Relaxed surfaces of Ho2S3 (R-3c)

Miller indices refer to the conventional cell with roughly a = 6.8 Å, c = 18.4 Å. A slab's termination, or an adsorbate's site, needn't be the most stable one. Unless it was free, the lattice is the bulk crystal's, which may come from another functional.

A (0001) slab (12 Ho and 18 S atoms), relaxed in r2SCAN:
30
Lattice="6.8401 0 0 -3.4201 5.9237 0 0 0 33.1335" pbc="T T F"
S 4.492 0.111 8.802
S 1.27 1.978 8.802
S 4.498 3.835 8.802
Ho 0 0 9.859
Ho 0 3.949 9.912
Ho 3.42 1.975 10.296
S -0.95 2.012 11.827
S 2.153 4.095 11.827
S -1.203 5.741 11.827
Ho 0 0 13.367
Ho 0 3.949 13.602
S 0.992 1.862 15.065
S -2.304 4.133 15.065
S 1.311 5.852 15.065
Ho 3.42 1.975 16.202
Ho 0 0 16.932
S 2.428 0.113 18.069
S 5.529 2.046 18.069
S 2.304 3.765 18.069
Ho 0 3.949 19.531
Ho 3.42 1.975 19.766
S 1.203 2.158 21.306
S -2.153 3.803 21.306
S 0.95 5.887 21.306
Ho 0 0 22.838
Ho 0 3.949 23.222
Ho 3.42 1.975 23.275
S -1.072 1.864 24.332
S 2.342 4.063 24.332
S -1.27 5.92 24.332
